Relaxed surfaces of Sr5P3O12Cl (P63/m)

Miller indices refer to the conventional cell with roughly a = 9.9 Å, c = 7.2 Å. A slab's termination, or an adsorbate's site, needn't be the most stable one. Unless it was free, the lattice is the bulk crystal's, which may come from another functional.

A (0001) slab (4 Cl, 48 O, 12 P and 20 Sr atoms), relaxed in r2SCAN with the first 33 atoms held:
84
Lattice="9.899 0 0 -4.9495 8.5727 0 0 0 29.7988" pbc="T T F"
P 6.041 0.301 13.102
O 4.678 1.037 13.102
Sr -1.195 2.205 13.102
P 2.19 3.19 13.102
O 6.662 3.533 13.102
O 3.508 4.003 13.102
O 0.962 4.126 13.102
P 6.617 5.081 13.102
O -1.857 5.676 13.102
Sr 3.637 6.436 13.102
O 0.895 7.343 13.102
Sr -2.443 8.505 13.102
O 6.816 0.767 14.35
O 2.205 2.286 14.35
O 5.827 5.52 14.35
Cl 0 0 14.899
Sr 4.949 2.858 14.908
Sr 0 5.715 14.891
O -0.877 3.053 15.448
O 2.744 6.286 15.448
O -1.867 7.806 15.448
Sr 7.392 0.068 16.697
O 4.055 1.23 16.697
Sr 1.312 2.137 16.697
O 6.806 2.896 16.697
P -1.668 3.492 16.697
O 3.988 4.446 16.697
O 1.441 4.57 16.697
O -1.713 5.04 16.697
P 2.76 5.382 16.697
Sr 6.144 6.368 16.697
O 0.271 7.536 16.697
P -1.092 8.271 16.697
Sr 0 5.715 7.906
Cl 0 0 7.994
O -0.678 3.226 8.295
O 2.495 6.373 8.295
O -1.817 7.547 8.295
O 3.776 1.167 9.497
O 7 2.687 9.497
P -1.571 3.452 9.525
O 4.072 4.719 9.497
P 2.746 5.486 9.525
P -1.175 8.207 9.525
Sr 7.43 0.082 9.556
Sr 1.305 2.097 9.556
O 1.515 4.532 9.596
O -1.783 4.994 9.596
Sr 6.113 6.394 9.556
O 0.267 7.619 9.596
O -0.77 3.063 10.802
O 2.682 6.375 10.802
O -1.912 7.708 10.802
Sr 4.949 2.858 11.02
Sr 0 5.715 11.326
Cl 0 0 11.492
O 6.839 0.767 11.879
O 2.195 2.267 11.879
O 5.815 5.539 11.879
O -0.879 3.053 17.957
O 2.745 6.285 17.957
O -1.866 7.807 17.957
Sr 4.949 2.858 18.45
Sr 0 5.715 18.596
Cl 0 0 18.872
O 6.778 0.963 19.03
O 2.394 2.222 19.03
O 5.676 5.389 19.03
Sr -1.213 2.35 20.201
Sr 3.521 6.348 20.201
Sr -2.308 8.448 20.201
P 6.212 0.364 20.34
P 2.158 3.011 20.34
O 0.884 3.855 20.274
P 6.478 5.198 20.34
O -2.053 5.88 20.274
O 1.169 7.411 20.274
O 4.788 0.994 20.523
O 6.645 3.649 20.523
O 3.416 3.93 20.523
O 7.075 0.869 21.517
O 2.164 2.011 21.517
O 5.609 5.693 21.517
Sr 4.949 2.858 22.022

A (10-12) slab (8 Cl, 96 O, 24 P and 40 Sr atoms), relaxed in r2SCAN with the first 80 atoms held:
168
Lattice="9.899 0 0 0 18.5923 0 0 0 30.3725" pbc="T T F"
P 8.807 12.495 11.987
O 2.205 6.068 12.138
O 5.844 2.342 12.346
O 0.271 11.817 12.272
Sr 4.949 6.81 12.431
Sr 0 16.1 12.415
Sr 8.587 1.506 12.697
O 6.816 4.666 12.726
Sr 6.144 10.739 12.723
O 9.022 7.199 12.854
O 3.093 0.805 12.991
P 2.76 9.83 13.105
P 1.668 0.256 13.221
O 8.186 9.514 13.237
O 7.155 15.788 13.15
O 8.032 12.549 13.319
O 1.441 9.081 13.419
Cl 0 4.172 13.528
O 3.988 8.967 13.467
Cl 4.949 13.468 13.528
O 8.458 17.855 13.638
O 5.911 17.968 13.59
O 1.867 14.387 13.738
P 8.231 8.087 13.836
O 1.713 17.421 13.82
O 2.744 11.147 13.906
P 7.139 17.105 13.952
O 6.806 7.538 14.066
O 0.877 1.144 14.203
O 3.083 3.677 14.331
Sr 3.755 16.196 14.333
Sr 1.312 6.838 14.36
Sr 4.949 1.533 14.626
Sr 0 10.836 14.642
O 4.055 6.001 14.71
O 9.627 15.119 14.785
O 7.694 2.276 14.919
P 1.092 14.441 15.07
Sr 7.392 4.93 15.16
O 9.022 8.165 15.157
O 5.827 10.865 15.215
Sr 7.456 14.1 15.213
P 3.858 4.589 15.303
O 7.155 16.754 15.454
O 5.221 3.911 15.587
Sr 4.949 8.194 15.731
O 0.895 13.029 15.662
Sr 0 17.497 15.747
Sr 1.195 2.834 16.039
Sr 3.637 12.192 16.013
O 1.867 15.353 16.041
O 4.072 17.886 16.17
O 8.042 11.492 16.306
P 7.709 1.925 16.42
O 2.205 7.883 16.466
P 6.617 10.943 16.537
O 3.237 1.609 16.553
O 3.083 4.643 16.634
O 6.391 1.175 16.735
O 8.937 1.062 16.782
Cl 0 5.562 16.844
Cl 4.949 14.858 16.844
O 0.962 10.063 16.906
O 3.508 9.949 16.954
O 6.816 6.481 17.054
O 6.662 9.516 17.135
P 3.282 0.181 17.151
O 7.694 3.242 17.222
P 2.19 9.2 17.268
O 1.857 18.225 17.382
O 5.827 11.831 17.519
Sr 8.704 8.291 17.649
O 8.032 14.364 17.647
Sr 6.262 17.524 17.675
Sr 0 12.22 17.941
Sr 4.949 2.93 17.957
O 9.004 16.688 18.026
O 4.678 7.213 18.101
O 2.744 12.962 18.235
P 6.041 6.535 18.385
O 3.081 0.769 7.725
O 4.561 2.923 8.078
Sr 4.728 17.146 8.111
O 8.373 18.534 8.419
P 3.967 1.624 8.643
O 5.84 8.249 8.606
Sr 7.218 2.05 8.806
O 5.229 0.721 8.95
Sr 4.587 5.165 9.168
Sr 1.157 0.184 9.472
O 4.29 15.226 9.529
O 6.752 16.84 9.514
Sr 4.016 9.481 9.634
P 7.957 17.805 9.722
O 2.216 5.087 9.864
P 6.595 7.979 9.906
O 8.101 8.181 9.889
O 3.092 17.336 9.943
O 3.238 1.836 9.993
Cl 9.776 2.874 10.06
Cl 4.843 12.193 10.211
O 6.372 6.484 10.315
O 0.853 7.207 10.328
O 3.409 7.222 10.256
O 9.17 17.063 10.267
O 6.739 3.717 10.411
P 2.123 6.42 10.637
P 3.407 15.938 10.58
O 7.48 0.337 10.706
Sr 8.655 5.74 10.958
O 5.902 8.829 11.033
Sr 6.436 14.758 11.022
O 2.147 15.185 10.956
O 8.042 11.545 11.052
Sr 9.715 9.388 11.254
Sr 4.943 0.108 11.37
O 8.947 13.917 11.424
O 4.632 4.411 11.53
O 2.752 10.188 11.594
P 6.015 3.763 11.778
O 4.31 16.216 11.814
O 0.885 0.245 11.896
Sr 2.442 3.421 11.875
Sr 2.435 12.865 11.945
Sr 2.514 6.165 18.428
O 4.065 0.193 18.477
Sr 2.508 15.609 18.498
O 0.639 2.814 18.558
P 8.834 15.267 18.594
O 2.197 8.842 18.778
O 0.317 14.619 18.843
O 5.902 5.113 18.948
Sr 0.007 0.329 19.003
Sr 5.133 9.642 19.118
O 6.806 7.485 19.321
O 8.946 10.201 19.34
O 2.803 3.845 19.416
Sr 8.412 4.272 19.35
Sr 6.193 13.29 19.414
O 7.368 0.101 19.667
P 2.826 12.61 19.736
P 1.543 3.092 19.793
O 4.097 11.823 20.044
O 8.11 15.313 19.962
O 5.678 1.967 20.106
O 1.541 11.808 20.117
O 8.476 12.546 20.057
Cl 0.107 6.837 20.162
Cl 5.073 16.156 20.313
O 1.858 1.694 20.43
O 1.711 17.194 20.38
O 6.747 10.849 20.484
P 8.254 11.051 20.467
O 2.733 13.943 20.509
P 6.892 1.225 20.65
Sr 0.933 9.549 20.739
O 0.659 3.804 20.844
Sr 3.793 0.254 20.9
O 8.096 2.19 20.858
Sr 0.362 13.865 21.204
O 9.62 18.309 21.423
Sr 7.63 16.98 21.566
P 0.983 17.406 21.729
O 9.008 10.781 21.767
O 6.475 0.496 21.953
Sr 0.222 1.884 22.261
O 0.389 16.107 22.294
O 1.868 18.261 22.648

A (0001) slab (4 Cl, 48 O, 12 P and 20 Sr atoms), relaxed in r2SCAN with the first 33 atoms held:
84
Lattice="9.899 0 0 -4.9495 8.5727 0 0 0 29.2412" pbc="T T F"
P 6.041 0.301 13.102
O 4.678 1.037 13.102
Sr -1.195 2.205 13.102
P 2.19 3.19 13.102
O 6.662 3.533 13.102
O 3.508 4.003 13.102
O 0.962 4.126 13.102
P 6.617 5.081 13.102
O -1.857 5.676 13.102
Sr 3.637 6.436 13.102
O 0.895 7.343 13.102
Sr -2.443 8.505 13.102
O 6.816 0.767 14.35
O 2.205 2.286 14.35
O 5.827 5.52 14.35
Cl 0 0 14.899
Sr 4.949 2.858 14.908
Sr 0 5.715 14.891
O -0.877 3.053 15.448
O 2.744 6.286 15.448
O -1.867 7.806 15.448
Sr 7.392 0.068 16.697
O 4.055 1.23 16.697
Sr 1.312 2.137 16.697
O 6.806 2.896 16.697
P -1.668 3.492 16.697
O 3.988 4.446 16.697
O 1.441 4.57 16.697
O -1.713 5.04 16.697
P 2.76 5.382 16.697
Sr 6.144 6.368 16.697
O 0.271 7.536 16.697
P -1.092 8.271 16.697
Sr 4.949 2.858 7.677
Sr 0 5.715 7.822
Cl 0 0 7.931
O -0.78 3.319 8.094
O 2.466 6.238 8.094
O -1.685 7.589 8.094
O 4.002 1.241 9.151
O 6.823 2.845 9.151
O 4.023 4.486 9.151
P -1.661 3.492 9.334
P 2.756 5.388 9.334
P -1.094 8.265 9.334
Sr 7.509 0.034 9.643
Sr 1.224 2.053 9.643
O 1.493 4.511 9.57
O -1.789 5.024 9.57
Sr 6.115 6.486 9.643
O 0.296 7.61 9.57
O -0.983 2.854 10.559
O 2.969 6.295 10.559
O -1.987 7.997 10.559
Cl 0 0 11.415
Sr 4.949 2.858 11.356
Sr 0 5.715 11.409
O 6.784 0.775 11.816
O 2.229 2.31 11.816
O 5.836 5.487 11.816
O -0.872 3.009 17.906
O 2.78 6.313 17.906
O -1.908 7.823 17.906
Cl 0 0 18.483
Sr 0 5.715 18.597
O 6.709 0.951 18.903
O 2.419 2.288 18.903
Sr 4.949 2.858 18.866
O 5.721 5.334 18.903
O 0.777 3.938 20.001
O -1.928 5.931 20.001
O 1.151 7.277 20.001
P 6.264 0.214 20.214
P 2.003 3.041 20.214
P 6.581 5.318 20.214
Sr -1.2 2.359 20.33
Sr 3.507 6.354 20.33
Sr -2.307 8.433 20.33
O 4.91 0.838 20.587
O 6.718 3.833 20.587
O 3.22 3.902 20.587
O 7.433 0.403 21.198
O 1.582 1.934 21.198
O 5.833 6.236 21.198

A (10-11) slab (4 Cl, 48 O, 12 P and 20 Sr atoms), relaxed in r2SCAN with the first 37 atoms held:
84
Lattice="9.899 0 0 4.9495 11.1892 0 0 0 27.1629" pbc="T T F"
P 7.709 1.022 11.5
O 4.678 6.571 11.538
O 3.237 0.759 11.72
O 12.104 8.331 11.692
Sr 4.949 9.127 11.752
O 7.694 2.517 11.875
O 6.391 0.399 12.022
P 6.041 6.007 12.01
O 9.022 9.623 12.04
O 8.937 0.304 12.101
Sr 12.406 5.724 12.248
Sr 4.949 2.437 12.67
O 6.816 7.166 12.668
P 8.231 10.762 12.715
O 5.844 4.834 12.995
O 6.806 10.306 13.097
O 10.776 2.635 13.209
Sr 8.587 4.139 13.577
Cl 9.899 6.932 13.581
Sr 11.211 9.724 13.585
O 4.072 0.039 13.954
O 3.093 3.557 14.065
O 4.055 9.03 14.168
P 1.668 3.101 14.448
Sr 9.899 0.237 14.493
O 3.083 6.697 14.495
Sr 7.392 8.139 14.915
O 8.458 2.275 15.141
O 5.911 2.37 15.062
O 10.776 4.24 15.123
P 3.858 7.856 15.152
O 7.155 0.157 15.287
O 1.713 1.915 15.443
Sr 4.949 4.737 15.411
O 7.694 5.533 15.471
O 5.221 7.293 15.625
P 7.139 1.653 15.663
O 5.802 9.3 7.712
Cl 9.492 2.501 7.848
Sr 13.919 10.886 8.244
O 4.687 4.291 8.783
O 8.103 9.692 8.87
O 3.199 2.153 8.983
Sr 4.634 6.698 9.026
P 6.599 9.522 8.997
Sr 7.352 3.5 9.571
O 10.743 8.84 9.633
O 13.297 8.94 9.568
P 4.089 3.187 9.666
O 12.188 6.733 9.799
O 5.934 10.724 9.763
O 6.393 8.261 9.904
Sr 9.76 11.156 9.868
O 7.722 0.912 9.959
P 12.04 8.22 10.149
O 5.323 2.4 10.226
Sr 1.342 1.951 10.624
Sr 8.66 7.628 10.64
Cl 9.861 4.751 10.843
O 6.831 5.554 10.768
O 3.333 3.733 10.918
O 6.555 10.122 16.229
Sr 3.638 0.783 16.292
Sr 11.14 6.313 16.354
O 12.974 8.287 16.418
Cl 9.976 9.293 16.758
O 9.652 0.383 17.044
P 7.785 5.693 16.996
O 7.064 1.701 17.237
Sr 10.087 2.805 17.223
O 3.441 5.564 17.294
O 7.628 7.176 17.346
O 4.024 3.124 17.477
O 9.072 5.074 17.542
Sr 12.629 10.346 17.497
P 5.915 10.688 17.524
O 6.52 4.99 17.606
Sr 5.245 7.189 18.081
O 1.972 0.402 18.215
P 3.311 4.319 18.229
O 5.231 9.596 18.385
O 1.843 4.053 18.456
Sr 5.975 3.15 18.856
O 4.166 4.597 19.481

A (11-20) slab (6 Cl, 72 O, 18 P and 30 Sr atoms), relaxed in r2SCAN with the first 50 atoms held:
126
Lattice="7.1908 0 0 0 17.1455 0 0 0 30.2484" pbc="T T F"
O 1.798 7.536 12.378
Cl 0 0 12.649
Cl 3.595 0 12.649
Sr 3.604 5.715 12.649
Sr 7.182 5.715 12.649
Sr 0.009 11.43 12.649
Sr 3.587 11.43 12.649
O 5.393 9.609 12.921
O 0.549 3.053 13.527
O 3.046 3.053 13.527
O 1.798 9.803 13.544
O 1.798 13.019 13.611
P 1.798 8.271 13.741
Sr 5.393 2.205 13.844
Sr 5.393 15.008 13.962
O 5.393 12.576 14.091
P 1.798 3.492 14.317
O 1.798 5.04 14.362
O 5.393 5.676 14.506
O 0.549 7.806 14.516
O 3.046 7.806 14.516
P 1.798 13.955 14.839
O 0.549 14.859 14.855
O 3.046 14.859 14.855
Sr 5.393 8.505 15.092
Sr 1.798 0.068 15.156
O 4.144 10.859 15.394
O 6.642 10.859 15.394
P 5.393 11.763 15.409
O 4.144 0.767 15.732
O 6.642 0.767 15.732
O 1.798 2.896 15.742
O 5.393 3.533 15.886
P 5.393 5.081 15.931
O 1.798 13.142 16.158
Sr 1.798 10.71 16.287
Sr 1.798 6.368 16.404
P 5.393 0.301 16.507
O 5.393 12.699 16.637
O 4.144 5.52 16.722
O 6.642 5.52 16.722
O 5.393 15.915 16.704
O 1.798 16.109 17.327
Sr 0.009 2.858 17.599
Sr 3.587 2.858 17.599
Cl 0 8.573 17.599
Cl 3.595 8.573 17.599
Sr 3.604 14.288 17.599
Sr 7.182 14.288 17.599
O 5.393 1.037 17.87
Cl 5.435 8.321 7.331
O 1.384 16.235 7.644
Sr 3.272 2.838 7.904
O 3.622 0.335 7.982
Sr 0.36 14.187 8.024
P 2.186 0.042 8.526
O 1.946 4.633 8.623
O 1.489 1.407 8.689
O 2.872 11.078 8.701
O 0.424 11.747 8.693
O 5.326 3.867 8.94
Sr 5.306 10.67 8.969
Sr 5.444 6.29 9.318
P 1.796 11.883 9.423
O 2.078 13.408 9.486
O 5.782 14.519 9.646
O 0.611 6.446 9.836
P 1.846 5.508 9.854
O 2.387 16.584 9.947
O 3.093 6.424 10.004
Sr 4.914 17.073 10.08
Sr 1.833 8.693 10.184
O 3.881 2.421 10.323
P 5.234 3.189 10.328
O 6.298 2.125 10.596
O 4.153 9.311 10.794
O 6.635 9.327 10.762
O 5.314 12.246 10.842
O 1.716 11.345 10.883
P 5.559 13.766 10.982
Sr 1.561 2.146 11.196
O 1.742 4.658 11.157
O 5.313 4.299 11.417
P 5.407 8.861 11.569
Sr 1.915 14.837 11.558
O 4.344 14.368 11.718
O 5.425 7.337 11.786
O 6.804 13.942 11.874
O 0.387 11.777 18.374
O 1.766 1.236 18.462
O 2.847 11.352 18.531
Sr 5.276 10.881 18.691
P 1.783 16.857 18.679
O 1.878 4.273 18.831
O 5.45 3.915 19.091
Sr 5.63 6.427 19.053
P 1.632 11.953 19.266
O 1.877 13.473 19.407
O 5.475 14.373 19.365
O 0.555 16.392 19.486
O 3.037 16.408 19.454
O 0.893 6.448 19.653
P 1.958 5.383 19.92
O 3.31 6.151 19.926
Sr 5.358 17.026 20.065
O 4.098 2.149 20.244
Sr 2.278 8.645 20.169
O 4.804 9.133 20.3
O 6.58 2.127 20.412
P 5.345 3.065 20.394
O 1.41 11.199 20.603
O 5.114 12.31 20.762
P 5.395 13.835 20.826
Sr 1.747 2.283 20.931
O 1.865 4.706 21.309
Sr 1.885 15.049 21.279
O 4.318 14.639 21.547
O 5.245 3.94 21.625
O 5.703 7.165 21.56
O 6.767 13.971 21.555
P 5.006 8.53 21.722
Sr 6.833 11.532 22.224
Sr 3.919 5.734 22.345
O 3.57 8.238 22.266
O 5.808 9.484 22.602
Cl 1.76 0.252 22.918
